Relaxed structures: AgMg2OH3

In AgMg2OH3, every Mg atom was replaced by Zn or Cd. Each began in the structure of AgMg2OH3, and the atoms and the lattice relaxed within its symmetry.

AgMg2OH3 (P4/mmm), unstable to distortion according to a learned potential, relaxed in PBEsol (Quantum ESPRESSO):
{"group": "P4/mmm", "cell": {"a": 4.025, "c": 4.844}, "sites": [["Ag", "1d", 0.5, 0.5, 0.5], ["H", "1a", 0, 0, 0], ["H", "2e", 0, 0.5, 0.5], ["Mg", "2f", 0, 0.5, 0], ["O", "1c", 0.5, 0.5, 0]]}
